Relaxed structures from a DFT study of interstitial O near the interface of SiO2 on Si3N4

They can include metastable forms and reference structures, such as a clean host or a free molecule. Learned potentials proposed many of the starting structures, and made any amorphous part.

A periodic cell (H11N81O76Si97, charge +1, net moment 1 μB), relaxed in r2SCAN:
265
Lattice="11.3 0 0 0 11.3 0 0.0291 0.0511 25.4063" pbc="T T T"
O 6.319 10.139 0.116
Si 6.891 8.62 0.226
N 1.817 6.473 0.317
Si 3.239 9.733 0.287
O 10.514 10.592 0.347
O 8.974 5.938 0.385
N 10.748 7.868 0.427
Si 9.659 2.252 0.688
O 4.994 5.927 0.799
N 4.201 8.367 0.799
O 11.11 2.949 0.936
N 1.693 9.277 0.852
Si 1.175 2.013 1.06
Si 6.126 4.805 1.088
N 3.799 11.152 1.068
N 8.326 3.098 1.276
Si 3.495 3.832 1.309
Si 5.534 10.916 1.26
Si 10.027 6.625 1.397
N 6.291 1.043 1.6
O 2.576 2.543 1.675
N 5.1 3.516 1.723
N 6.646 7.968 1.813
N 9.291 0.88 1.86
Si 1.544 6.137 1.933
Si 10.64 11.13 1.902
N 11.223 5.51 1.972
Si 7.796 1.598 2.067
N 0.693 0.889 2.23
N 2.739 4.977 2.318
Si 5.048 8.421 2.347
N 7.122 5.284 2.43
Si 1.328 9.195 2.552
Si 5.541 2.16 2.708
Si 8.057 3.896 2.782
N 5.227 10.058 2.782
Si 7.416 6.93 2.926
N 9.171 7.114 2.887
H 10.301 9.051 2.944
N 11.011 9.775 2.877
Si 3.78 11.022 2.86
N 1.493 7.544 3.048
N 7.096 2.552 3.402
Si 11.003 4.617 3.419
H 3.661 6.855 3.414
N 2.406 10.188 3.496
N 4.331 1.266 3.614
N 0.905 3.439 3.724
N 9.519 3.849 3.707
N 4.41 7.487 3.652
Si 0.731 1.716 3.825
Si 2.407 4.254 3.825
H 9.73 1.792 4.082
N 10.511 1.316 4.502
Si 9.686 6.718 4.512
N 11.181 5.988 4.618
N 6.845 7.366 4.559
N 2.421 5.668 4.726
Si 1.351 6.918 4.688
N 1.987 1.161 4.887
N 3.469 3.539 4.963
Si 3.548 1.88 5.065
H 7.487 2.445 5.14
N 8.488 5.545 5.122
Si 5.251 7.216 5.114
Si 1.916 10.737 5.07
Si 9.087 4.008 5.424
N 0.389 10.465 5.731
Si 10.353 0.346 5.836
N 9.291 7.792 5.813
N 8.123 2.692 5.915
Si 3.312 4.985 5.947
Si 7.814 6.841 5.89
N 4.852 5.7 6.005
H 5.561 10.738 6.14
N 1.843 7.691 6.185
N 3.051 10.157 6.245
N 8.981 10.716 6.269
H 10.943 4.92 6.354
N 5.069 8.307 6.49
N 10.246 4.235 6.63
N 4.186 1.551 6.65
Si 3.349 8.522 6.746
Si 9.34 9.103 6.842
Si 4.342 11.133 6.84
N 10.799 0.854 7.402
N 2.292 5.124 7.393
Si 5.806 5.28 7.377
N 7.017 6.56 7.357
Si 0.465 10.68 7.442
Si 7.464 2.492 7.465
N 6.061 3.557 7.519
Si 1.818 6.774 7.712
N 7.73 9.173 7.702
Si 8.031 10.898 7.717
N 6.843 0.853 7.795
Si 6.35 8.151 7.759
N 10.788 9.316 7.907
Si 4.675 2.581 8.022
Si 10.242 3.801 8.245
N 3.16 7.688 8.27
N 1.687 0.285 8.371
N 0.559 3.149 8.399
N 8.879 2.747 8.504
N 4.328 10.815 8.545
Si 0.518 1.497 8.556
Si 1.964 4.031 8.682
N 4.909 5.5 8.814
N 0.569 6.953 8.922
N 3.248 2.983 8.955
Si 5.717 0.409 9.097
Si 0.203 8.598 9.242
N 8.852 11.203 9.225
Si 4.298 6.998 9.344
N 5.634 8.102 9.338
Si 2.806 10.86 9.473
Si 9.264 1.535 9.635
N 5.303 1.957 9.58
N 10.181 4.876 9.579
H 5.339 4.996 9.583
N 1.652 9.553 9.844
H 9.267 5.062 9.967
N 10.972 1.341 10.13
N 1.669 4.848 10.175
Si 0.204 5.761 10.197
N 6.413 10.649 10.205
Si 3.844 2.293 10.454
Si 5.718 9.161 10.641
Si 7.951 11.159 10.674
N 10.734 8.763 10.794
N 3.315 0.633 10.894
N 3.772 6.606 10.935
N 8.258 1.573 11.008
H 8.67 7.107 11.083
Si 2.907 5.109 11.31
Si 0.967 9.308 11.372
N 4.143 9.397 11.365
Si 11.163 0.748 11.652
N 3.715 3.576 11.695
N 11.078 6.314 11.822
Si 9.877 7.604 11.762
O 6.63 8.723 11.944
Si 3.486 7.924 12.022
Si 4.056 10.94 12.198
N 1.795 8.135 12.268
N 0.731 10.758 12.275
N 8.31 10.765 12.324
Si 8.591 1.187 12.618
O 2.202 5.528 12.726
N 10.275 1.54 12.849
Si 1.077 6.692 12.91
N 5.635 11.124 12.933
Si 6.941 9.946 12.996
O 5.505 4.804 13.243
N 9.549 8.291 13.319
Si 4.326 3.662 13.354
H 9.992 9.198 13.421
O 3.051 11.062 13.481
N 4.039 7.756 13.596
O 7.551 1.703 13.732
O 4.971 2.241 13.714
O 7.553 6.734 13.795
Si 1.517 10.729 13.844
Si 6.043 1.108 14.003
O 0.946 3.004 14.191
Si 6.167 5.964 14.16
Si 11.131 1.843 14.292
N 4.927 7.155 14.381
O 0.842 6.887 14.514
Si 8.324 8.022 14.501
O 3.314 3.899 14.633
N 7.23 9.412 14.626
O 0.653 0.495 14.669
O 1.438 9.391 14.684
O 10.028 2.175 15.379
Si 2.012 3.296 15.417
O 6.07 0.476 15.49
Si 1.47 8.013 15.52
O 6.492 5.346 15.598
O 4.697 9.532 15.698
Si 4.467 7.943 15.847
Si 6.179 10.187 15.847
O 8.904 7.808 15.998
O 2.925 7.6 16.112
O 2.306 1.869 16.182
O 1.266 4.304 16.472
O 10.383 5.858 16.848
O 0.658 8.31 16.884
Si 10.1 1.989 16.982
O 5.519 7.405 16.959
Si 6.371 6.026 17.063
Si 9.252 6.911 17.323
Si 1.655 0.916 17.38
O 0.051 1.066 17.374
O 8.661 1.397 17.352
O 6.475 10.1 17.441
O 1.924 10.594 17.428
Si 11.305 4.68 17.464
O 10.315 3.421 17.661
O 7.827 6.23 17.716
O 5.474 4.995 17.85
Si 1.174 9.289 18.098
O 4.773 2.666 18.403
O 2.308 1.562 18.707
O 7.344 3.253 18.743
O 9.751 7.657 18.673
O 4.383 0.062 18.822
Si 7.969 1.763 18.762
O 11.119 9.844 18.795
Si 5.896 10.777 18.81
Si 5.827 3.81 18.858
O 0.475 5.112 18.928
O 6.766 0.785 19.088
Si 3.857 1.571 19.163
O 2.064 8.393 19.152
Si 10.022 8.962 19.603
O 9.113 1.479 19.849
O 8.595 9.662 19.862
O 6.062 9.812 20.099
O 3.827 6.547 20.185
O 5.703 4.543 20.283
Si 2.496 7.467 20.447
Si 0.701 4.974 20.524
O 3.907 2.105 20.684
O 1.803 3.797 20.698
O 1.31 6.44 20.921
Si 7.425 9.844 20.987
Si 4.8 5.604 21.109
O 10.677 8.805 21.085
O 10.637 4.556 21.35
Si 8.996 0.995 21.392
Si 3.096 3.24 21.503
O 10.3 0.114 21.729
O 2.889 8.462 21.676
O 7.717 11.306 21.669
O 3.908 4.565 21.988
O 5.77 6.546 21.973
O 8.928 2.429 22.144
O 7.362 8.665 22.083
Si 10.906 9.996 22.192
O 1.183 10.303 22.403
Si 10.046 3.554 22.524
O 2.645 2.437 22.803
Si 6.824 7.355 22.887
Si 2.235 9.203 22.946
O 11.284 2.652 23.011
O 8.085 6.406 23.262
O 10.181 9.457 23.523
Si 1.407 2.912 23.688
O 1.446 4.597 23.749
O 9.391 4.317 23.797
O 1.309 8.142 23.764
O 3.694 6.537 23.987
O 3.278 9.806 24.043
N 6.132 7.758 24.398
Si 8.335 5.341 24.466
Si 2.552 5.492 24.553
H 9.569 1.777 24.74
O 1.52 1.85 24.912
O 6.916 4.748 25.03
Si 4.711 7.16 25.126
Si 9.982 9.272 25.104
O 3.37 4.228 25.166
O 8.464 8.882 25.349
Si 1.098 7.992 25.355

A periodic cell (H11N81O76Si97), relaxed in r2SCAN:
265
Lattice="11.3 0 0 0 11.3 0 0.0291 0.0511 25.4063" pbc="T T T"
O 6.319 10.142 0.116
Si 6.891 8.622 0.224
N 1.815 6.476 0.318
Si 3.239 9.734 0.285
O 10.513 10.595 0.344
O 8.975 5.943 0.382
N 10.746 7.871 0.426
Si 9.657 2.256 0.689
O 4.997 5.929 0.795
N 4.202 8.369 0.798
O 11.109 2.953 0.932
N 1.693 9.279 0.852
Si 1.174 2.016 1.057
Si 6.129 4.808 1.087
N 3.799 11.154 1.065
N 8.327 3.103 1.281
Si 3.494 3.835 1.308
Si 5.534 10.919 1.259
Si 10.025 6.63 1.399
N 6.292 1.047 1.598
O 2.577 2.545 1.67
N 5.1 3.519 1.72
N 6.646 7.971 1.811
N 9.289 0.882 1.855
Si 1.541 6.14 1.936
Si 10.639 11.134 1.9
N 11.22 5.514 1.974
Si 7.796 1.603 2.07
N 0.691 0.893 2.226
N 2.736 4.978 2.314
Si 5.048 8.423 2.348
N 7.122 5.287 2.43
Si 1.328 9.198 2.554
Si 5.54 2.163 2.707
Si 8.057 3.901 2.79
N 5.227 10.061 2.779
Si 7.413 6.934 2.93
N 9.168 7.12 2.887
H 10.3 9.056 2.946
N 11.01 9.778 2.872
Si 3.779 11.026 2.86
N 1.491 7.548 3.049
N 7.093 2.555 3.402
Si 11.001 4.623 3.426
H 3.651 6.869 3.419
N 2.405 10.193 3.493
N 4.33 1.269 3.609
N 0.902 3.442 3.721
N 9.517 3.853 3.715
N 4.411 7.49 3.651
Si 0.729 1.718 3.827
Si 2.405 4.257 3.824
H 9.733 1.816 4.105
N 10.511 1.315 4.502
Si 9.681 6.725 4.516
N 11.178 5.994 4.618
N 6.839 7.372 4.557
N 2.421 5.673 4.72
Si 1.35 6.923 4.695
N 1.989 1.163 4.88
N 3.468 3.544 4.957
Si 3.549 1.885 5.066
N 8.481 5.554 5.118
Si 5.246 7.221 5.12
Si 1.916 10.739 5.074
H 7.484 2.453 5.152
Si 9.083 4.02 5.437
N 0.39 10.469 5.731
Si 10.354 0.348 5.843
N 9.284 7.799 5.81
N 8.123 2.702 5.922
Si 3.308 4.99 5.948
Si 7.807 6.849 5.893
N 4.849 5.704 6.006
H 5.557 10.744 6.129
N 1.841 7.693 6.187
N 3.052 10.157 6.241
N 8.978 10.722 6.266
H 10.927 4.947 6.378
N 5.064 8.312 6.491
N 4.189 1.555 6.642
N 10.233 4.257 6.646
Si 3.346 8.523 6.759
Si 9.335 9.11 6.845
Si 4.342 11.135 6.839
N 10.802 0.856 7.404
N 2.286 5.124 7.382
Si 5.795 5.288 7.39
N 7.009 6.565 7.357
Si 0.466 10.679 7.45
Si 7.463 2.498 7.476
N 6.059 3.565 7.52
Si 1.813 6.775 7.721
N 7.721 9.177 7.693
Si 8.025 10.903 7.718
N 6.839 0.859 7.79
Si 6.341 8.155 7.771
N 10.781 9.316 7.899
Si 4.673 2.583 8.025
Si 10.242 3.804 8.262
N 3.156 7.685 8.275
N 1.693 0.287 8.368
N 0.56 3.149 8.393
N 8.881 2.747 8.509
N 4.327 10.816 8.537
Si 0.523 1.498 8.562
Si 1.966 4.035 8.681
N 4.897 5.51 8.824
N 3.247 2.982 8.947
N 0.554 6.953 8.913
Si 5.713 0.409 9.098
Si 0.188 8.597 9.242
N 8.85 11.203 9.219
N 5.624 8.106 9.341
Si 4.284 7.004 9.383
Si 2.807 10.851 9.485
Si 9.264 1.531 9.64
N 5.303 1.959 9.575
N 10.187 4.873 9.594
H 5.315 4.991 9.591
N 1.631 9.558 9.828
H 9.282 5.038 10.011
N 10.972 1.339 10.131
N 1.685 4.864 10.155
Si 0.211 5.765 10.214
N 6.413 10.644 10.193
Si 3.844 2.3 10.457
Si 5.695 9.165 10.649
Si 7.947 11.152 10.672
N 10.717 8.767 10.786
N 3.317 0.64 10.886
N 8.256 1.567 11.007
N 3.772 6.621 10.972
H 8.671 7.103 11.095
Si 2.91 5.118 11.321
N 4.122 9.408 11.348
Si 0.96 9.298 11.366
Si 11.166 0.737 11.653
N 3.732 3.58 11.686
N 11.084 6.321 11.827
Si 9.88 7.599 11.772
O 6.619 8.72 11.936
Si 3.497 7.931 12.135
N 1.774 8.134 12.248
Si 4.056 10.937 12.197
N 0.738 10.753 12.269
N 8.306 10.755 12.316
Si 8.588 1.174 12.618
O 2.12 5.434 12.702
N 10.272 1.528 12.847
Si 1.111 6.689 12.926
N 5.639 11.116 12.925
Si 6.939 9.93 12.998
O 5.554 4.763 13.258
N 9.552 8.286 13.325
Si 4.35 3.664 13.352
H 10.021 9.175 13.457
O 3.051 11.093 13.474
O 7.551 1.693 13.73
O 4.961 2.221 13.701
N 3.794 7.585 13.694
O 7.568 6.714 13.786
Si 1.53 10.714 13.843
Si 6.039 1.098 13.999
O 0.946 2.984 14.186
Si 6.152 5.968 14.185
Si 11.134 1.823 14.289
N 4.936 7.09 14.41
O 0.861 6.874 14.53
Si 8.315 7.999 14.494
O 3.32 3.885 14.624
N 7.245 9.412 14.622
O 0.649 0.473 14.668
O 1.478 9.385 14.687
O 10.03 2.16 15.377
Si 2.019 3.289 15.401
O 6.07 0.467 15.485
Si 1.553 7.991 15.509
O 6.583 5.339 15.61
O 4.696 9.526 15.676
Si 4.482 7.915 15.785
Si 6.17 10.168 15.831
O 8.896 7.801 16
O 2.31 1.864 16.175
O 2.955 7.619 16.236
O 1.266 4.29 16.462
O 10.383 5.854 16.849
O 5.562 7.436 16.94
O 0.672 8.311 16.85
Si 10.105 1.984 16.978
Si 6.39 6.052 17.046
Si 9.249 6.908 17.321
Si 1.662 0.914 17.372
O 0.057 1.065 17.379
O 8.667 1.392 17.355
Si 11.307 4.676 17.448
O 6.48 10.111 17.43
O 1.935 10.598 17.427
O 10.316 3.417 17.657
O 5.481 5.02 17.84
O 7.834 6.236 17.753
Si 1.181 9.278 18.063
O 4.776 2.68 18.397
O 2.314 1.569 18.699
O 7.345 3.258 18.735
O 9.768 7.653 18.673
O 4.39 0.073 18.82
Si 7.968 1.769 18.756
Si 5.831 3.831 18.835
O 11.131 9.842 18.776
Si 5.901 10.78 18.792
O 0.482 5.099 18.919
O 6.771 0.788 19.093
Si 3.863 1.58 19.15
O 2.054 8.395 19.153
Si 10.037 8.963 19.584
O 9.11 1.493 19.852
O 8.61 9.665 19.858
O 6.069 9.816 20.088
O 3.824 6.551 20.184
O 5.705 4.547 20.274
Si 2.489 7.469 20.433
Si 0.7 4.973 20.512
O 3.907 2.108 20.677
O 1.798 3.795 20.705
O 1.307 6.436 20.915
Si 7.43 9.845 20.971
Si 4.801 5.606 21.096
O 10.686 8.814 21.076
O 10.635 4.556 21.344
Si 8.996 0.998 21.386
Si 3.099 3.242 21.496
O 10.303 0.123 21.73
O 2.882 8.458 21.674
O 7.723 11.303 21.668
O 3.911 4.568 21.982
O 5.768 6.545 21.972
O 7.361 8.667 22.074
O 8.928 2.428 22.151
Si 10.907 10.001 22.183
O 1.183 10.308 22.41
Si 10.046 3.556 22.518
O 2.652 2.443 22.803
Si 6.823 7.36 22.878
Si 2.233 9.201 22.942
O 11.286 2.657 23.01
O 8.084 6.411 23.26
O 10.182 9.46 23.517
Si 1.409 2.916 23.683
O 9.393 4.323 23.792
O 1.446 4.601 23.751
O 1.307 8.142 23.765
O 3.693 6.541 23.988
O 3.277 9.802 24.041
N 6.132 7.763 24.393
Si 8.336 5.346 24.462
Si 2.551 5.496 24.553
H 9.563 1.785 24.739
O 1.52 1.854 24.908
O 6.919 4.749 25.029
Si 4.712 7.163 25.123
Si 9.983 9.275 25.097
O 3.373 4.233 25.164
O 8.463 8.887 25.343
Si 1.096 7.995 25.356

A periodic cell (H11N81O76Si97, charge +2), relaxed in r2SCAN:
265
Lattice="11.3 0 0 0 11.3 0 0.0291 0.0511 25.4063" pbc="T T T"
O 6.318 10.139 0.118
Si 6.889 8.62 0.226
N 1.818 6.475 0.312
Si 3.237 9.736 0.291
O 8.981 5.925 0.383
N 10.747 7.867 0.423
O 10.511 10.59 0.351
Si 9.656 2.248 0.687
O 4.989 5.926 0.795
N 4.2 8.367 0.797
O 11.104 2.949 0.943
N 1.691 9.278 0.853
Si 1.17 2.012 1.063
Si 6.123 4.805 1.081
N 3.796 11.153 1.074
N 8.317 3.091 1.265
Si 3.493 3.829 1.306
Si 5.531 10.914 1.262
Si 10.03 6.622 1.393
N 6.285 1.041 1.602
O 2.573 2.541 1.674
N 5.097 3.515 1.72
N 6.645 7.967 1.813
N 9.289 0.879 1.865
Si 1.547 6.134 1.927
Si 10.637 11.127 1.904
N 11.227 5.508 1.966
Si 7.792 1.594 2.063
N 0.69 0.887 2.234
N 2.741 4.975 2.319
Si 5.047 8.418 2.345
N 7.12 5.282 2.424
Si 1.326 9.192 2.551
Si 5.537 2.16 2.706
Si 8.054 3.893 2.769
N 5.225 10.053 2.785
Si 7.418 6.926 2.92
N 9.173 7.108 2.887
H 10.3 9.047 2.943
N 11.01 9.772 2.881
Si 3.78 11.019 2.862
N 1.495 7.54 3.044
N 7.093 2.552 3.398
Si 11.003 4.61 3.407
H 3.673 6.838 3.409
N 2.405 10.184 3.499
N 4.329 1.263 3.619
N 0.905 3.434 3.725
N 9.517 3.843 3.692
N 4.41 7.482 3.653
Si 0.727 1.713 3.825
Si 2.406 4.249 3.824
H 9.718 1.745 4.06
N 10.508 1.312 4.509
Si 9.687 6.71 4.51
N 11.182 5.979 4.613
N 6.851 7.357 4.56
N 2.419 5.66 4.732
Si 1.348 6.911 4.675
N 1.981 1.158 4.896
N 3.467 3.533 4.967
Si 3.545 1.874 5.066
H 7.477 2.438 5.123
N 8.492 5.534 5.126
Si 5.258 7.208 5.107
Si 1.913 10.735 5.066
Si 9.086 3.99 5.404
N 0.39 10.451 5.736
Si 10.354 0.333 5.835
N 9.296 7.778 5.825
N 8.113 2.682 5.903
Si 3.314 4.976 5.946
Si 7.818 6.828 5.89
N 4.853 5.696 6.008
N 1.838 7.688 6.172
N 3.05 10.16 6.248
H 5.564 10.733 6.155
H 10.96 4.881 6.317
N 8.988 10.698 6.284
N 5.074 8.303 6.487
N 10.259 4.203 6.601
N 4.179 1.547 6.662
Si 3.349 8.521 6.718
Si 4.342 11.13 6.845
Si 9.349 9.086 6.856
N 10.801 0.839 7.404
N 2.298 5.118 7.408
Si 5.809 5.272 7.373
N 7.02 6.551 7.361
Si 0.467 10.669 7.442
Si 7.461 2.484 7.453
N 6.059 3.55 7.526
Si 1.82 6.771 7.694
N 7.738 9.162 7.727
Si 8.038 10.888 7.726
N 6.846 0.843 7.804
Si 6.354 8.142 7.754
N 10.809 9.305 7.933
Si 4.675 2.576 8.028
Si 10.244 3.789 8.216
N 3.155 7.701 8.243
N 1.676 0.266 8.399
N 0.558 3.135 8.384
N 8.877 2.744 8.491
Si 0.511 1.487 8.557
N 4.331 10.814 8.559
Si 1.958 4.012 8.685
N 4.907 5.497 8.811
N 0.597 6.946 8.939
N 3.249 2.974 8.976
Si 5.724 0.406 9.104
N 8.856 11.209 9.239
Si 4.279 6.997 9.304
N 5.626 8.091 9.342
Si 0.244 8.59 9.258
N 10.171 4.873 9.547
Si 2.815 10.864 9.478
Si 9.257 1.55 9.633
N 5.309 1.952 9.592
H 5.344 5.01 9.588
H 9.244 5.13 9.857
N 1.71 9.527 9.893
N 10.965 1.357 10.134
N 1.625 4.781 10.203
Si 0.195 5.74 10.177
N 6.419 10.649 10.224
Si 3.858 2.287 10.466
Si 5.763 9.141 10.641
Si 7.957 11.175 10.684
N 3.627 6.614 10.849
N 10.773 8.765 10.812
N 3.336 0.616 10.924
N 8.253 1.591 11.015
H 8.689 7.116 11.053
Si 2.869 5.09 11.307
Si 0.983 9.328 11.407
N 4.201 9.36 11.429
Si 11.15 0.778 11.657
N 3.726 3.587 11.717
Si 9.887 7.61 11.746
N 11.087 6.317 11.802
Si 3.45 7.917 11.947
O 6.71 8.724 11.928
Si 4.072 10.926 12.22
N 0.718 10.786 12.282
N 8.337 10.794 12.344
N 1.822 8.173 12.383
Si 8.591 1.224 12.627
O 2.228 5.571 12.751
N 10.275 1.587 12.857
Si 1.048 6.688 12.912
N 5.654 11.095 12.948
Si 6.986 9.942 12.99
N 4.638 7.272 13.087
O 5.613 4.687 13.313
N 9.557 8.308 13.3
Si 4.344 3.625 13.372
H 9.948 9.243 13.357
O 3.05 10.965 13.501
O 7.533 1.721 13.741
O 4.915 2.17 13.722
O 7.64 6.679 13.833
Si 1.487 10.749 13.85
Si 6.043 1.086 14.012
O 0.991 3.056 14.177
Si 6.341 5.81 14.206
N 5.005 7.06 14.248
Si 11.155 1.913 14.283
O 0.699 6.887 14.492
Si 8.377 8.017 14.512
N 7.237 9.364 14.618
O 0.68 0.565 14.654
O 3.354 3.926 14.656
O 1.29 9.425 14.706
O 10.076 2.273 15.385
Si 2.033 3.323 15.432
O 6.07 0.43 15.493
Si 1.351 8.014 15.474
O 4.681 9.455 15.5
O 6.602 5.225 15.657
Si 4.412 7.9 15.737
O 2.88 7.529 15.78
Si 6.154 10.135 15.808
O 8.956 7.813 16.006
O 2.312 1.892 16.193
O 1.283 4.338 16.475
O 5.461 7.309 16.789
O 10.348 5.821 16.868
O 0.725 8.251 16.926
Si 10.128 2.006 16.98
Si 6.378 5.984 17.076
O 0.049 1.029 17.336
O 8.672 1.43 17.298
Si 9.261 6.915 17.349
Si 1.655 0.911 17.374
O 6.32 9.984 17.408
O 1.938 10.583 17.407
Si 0.026 4.686 17.492
O 10.384 3.398 17.724
O 7.794 6.312 17.741
O 5.454 4.998 17.875
Si 1.206 9.286 18.12
O 4.745 2.657 18.404
O 2.285 1.549 18.713
Si 7.958 1.742 18.711
O 7.316 3.228 18.721
O 9.783 7.65 18.686
O 4.354 0.052 18.843
O 11.139 9.832 18.79
Si 5.853 10.739 18.791
Si 5.804 3.789 18.874
O 0.505 5.161 18.935
O 6.767 0.729 18.95
Si 3.833 1.564 19.178
O 2.114 8.4 19.157
Si 10.036 8.963 19.614
O 9.089 1.449 19.805
O 8.597 9.647 19.845
O 6.061 9.794 20.082
O 3.845 6.548 20.2
O 5.702 4.526 20.293
Si 0.716 4.995 20.537
Si 2.522 7.474 20.472
O 3.899 2.104 20.691
O 1.816 3.813 20.692
O 1.327 6.458 20.94
Si 7.425 9.839 20.973
Si 4.811 5.596 21.128
O 10.688 8.812 21.09
O 10.646 4.57 21.343
Si 8.99 0.997 21.36
Si 3.093 3.243 21.515
O 7.703 11.314 21.629
O 10.29 0.114 21.705
O 2.906 8.483 21.686
O 3.915 4.56 22.003
O 5.791 6.536 21.975
O 8.932 2.44 22.09
O 7.363 8.668 22.074
Si 10.907 10.009 22.197
O 1.184 10.318 22.402
Si 10.044 3.559 22.508
O 2.632 2.433 22.805
Si 6.834 7.36 22.891
O 11.277 2.653 23
Si 2.237 9.22 22.954
O 8.099 6.419 23.268
O 10.177 9.473 23.522
Si 1.395 2.912 23.69
O 1.442 4.598 23.743
O 9.377 4.309 23.779
O 1.309 8.155 23.762
O 3.692 6.536 23.98
O 3.279 9.821 24.048
N 6.13 7.761 24.395
Si 8.335 5.34 24.463
Si 2.55 5.491 24.548
H 9.575 1.77 24.738
O 1.506 1.849 24.912
O 6.913 4.753 25.023
Si 4.708 7.161 25.122
Si 9.979 9.272 25.104
O 3.364 4.226 25.163
O 8.462 8.877 25.344
Si 1.097 7.995 25.353
